Relaxed surfaces of ZnTiO3 (R-3)

Miller indices refer to the conventional cell with roughly a = 5.1 Å, c = 14.1 Å. A slab's termination, or an adsorbate's site, needn't be the most stable one. Unless it was free, the lattice is the bulk crystal's, which may come from another functional.

A (01-12) slab with H added as an adsorbate (1 H, 12 O, 4 Ti and 4 Zn atoms, net moment 1 μB), relaxed in r2SCAN with the first 6 atoms held:
21
Lattice="5.0711 0 0 0 5.4735 0 0 0 20.8258" pbc="T T F"
O 4.372 3.152 6.18
O 3.491 0.476 6.294
Zn 2.707 4.062 6.585
Ti 4.894 1.51 6.725
O 1.082 5.405 7.113
O 1.619 2.493 7.27
Ti 2.452 0.997 7.993
Zn 0.06 3.97 8.013
O 4.232 1.706 8.475
O 3.258 4.549 8.555
O 1.833 0.943 9.759
O 0.729 3.824 9.866
Zn 5.051 1.405 10.286
Ti 2.561 4.582 10.274
O 3.905 0.154 11.283
Ti 0.046 3.981 11.587
O 3.198 3.169 11.801
Zn 2.296 1.342 11.901
O 0.584 2.291 12.022
O 1.451 4.989 12.162
H 2.586 3.706 12.365

A (01-12) slab with H added as an adsorbate (1 H, 12 O, 4 Ti and 4 Zn atoms), relaxed in r2SCAN with the first 6 atoms held:
21
Lattice="5.0711 0 0 0 5.4735 0 0 0 20.8258" pbc="T T F"
O 4.372 3.152 6.18
O 3.491 0.476 6.294
Zn 2.707 4.062 6.585
Ti 4.894 1.51 6.725
O 1.082 5.405 7.113
O 1.619 2.493 7.27
Ti 2.451 0.969 8.016
Zn 0.024 3.999 8.018
O 4.195 1.764 8.43
O 3.287 4.639 8.621
O 1.817 0.944 9.799
O 0.811 3.714 9.895
Zn 5.069 1.7 10.132
Ti 2.481 4.475 10.393
O 3.53 3.099 11.109
O 4.228 0.396 11.506
Ti 0.241 3.931 11.745
Zn 2.409 1.51 11.768
O 1.679 5.095 12.061
H 4.78 0.909 12.152
O 0.769 2.35 12.389

A (01-12) slab with H added as an adsorbate (1 H, 12 O, 4 Ti and 4 Zn atoms, net moment 1 μB), relaxed in r2SCAN with the first 6 atoms held:
21
Lattice="5.0711 0 0 0 5.4735 0 0 0 20.8258" pbc="T T F"
O 4.372 3.152 6.18
O 3.491 0.476 6.294
Zn 2.707 4.062 6.585
Ti 4.894 1.51 6.725
O 1.082 5.405 7.113
O 1.619 2.493 7.27
Ti 2.442 1 8.015
Zn 0.091 3.96 8.007
O 4.215 1.711 8.465
O 3.307 4.569 8.548
O 1.78 0.862 9.761
O 0.802 3.75 9.848
Zn 5.018 1.463 10.31
Ti 2.649 4.514 10.254
O 3.364 3.008 11.242
O 3.957 0.116 11.285
Ti 5.048 3.9 11.48
Zn 2.356 1.429 11.794
O 0.678 2.306 12.109
O 1.536 4.985 12.228
H 2.054 4.456 12.844

A (01-12) slab with H added as an adsorbate (1 H, 12 O, 4 Ti and 4 Zn atoms, net moment 1 μB), relaxed in r2SCAN with the first 6 atoms held:
21
Lattice="5.0711 0 0 0 5.4735 0 0 0 20.8258" pbc="T T F"
O 4.372 3.152 6.18
O 3.491 0.476 6.294
Zn 2.707 4.062 6.585
Ti 4.894 1.51 6.725
O 1.082 5.405 7.113
O 1.619 2.493 7.27
Ti 2.439 0.99 8.027
Zn 0.089 3.968 8.034
O 4.195 1.757 8.433
O 3.325 4.599 8.607
O 1.781 0.932 9.758
O 0.863 3.652 9.931
Zn 5.016 1.613 10.193
Ti 2.72 4.505 10.382
O 3.56 2.941 11.244
O 4.133 0.193 11.279
Ti 0.128 4.088 11.551
Zn 2.402 1.431 11.759
O 1.666 5.035 12.032
O 0.843 2.417 12.528
H 0.208 1.753 12.818

A (01-12) slab (12 O, 4 Ti and 4 Zn atoms), relaxed in r2SCAN with the first 6 atoms held:
20
Lattice="5.0711 0 0 0 5.4735 0 0 0 20.8258" pbc="T T F"
O 4.372 3.152 6.18
O 3.491 0.476 6.294
Zn 2.707 4.062 6.585
Ti 4.894 1.51 6.725
O 1.082 5.405 7.113
O 1.619 2.493 7.27
Ti 2.441 1.004 8.017
Zn 0.079 3.966 8.019
O 4.217 1.719 8.45
O 3.299 4.57 8.588
O 1.772 0.904 9.733
O 0.855 3.755 9.871
Zn 4.992 1.505 10.302
Ti 2.63 4.471 10.305
O 3.452 2.983 11.053
O 3.988 0.069 11.209
Ti 0.176 3.963 11.596
Zn 2.364 1.413 11.736
O 1.58 4.996 12.028
O 0.698 2.32 12.14
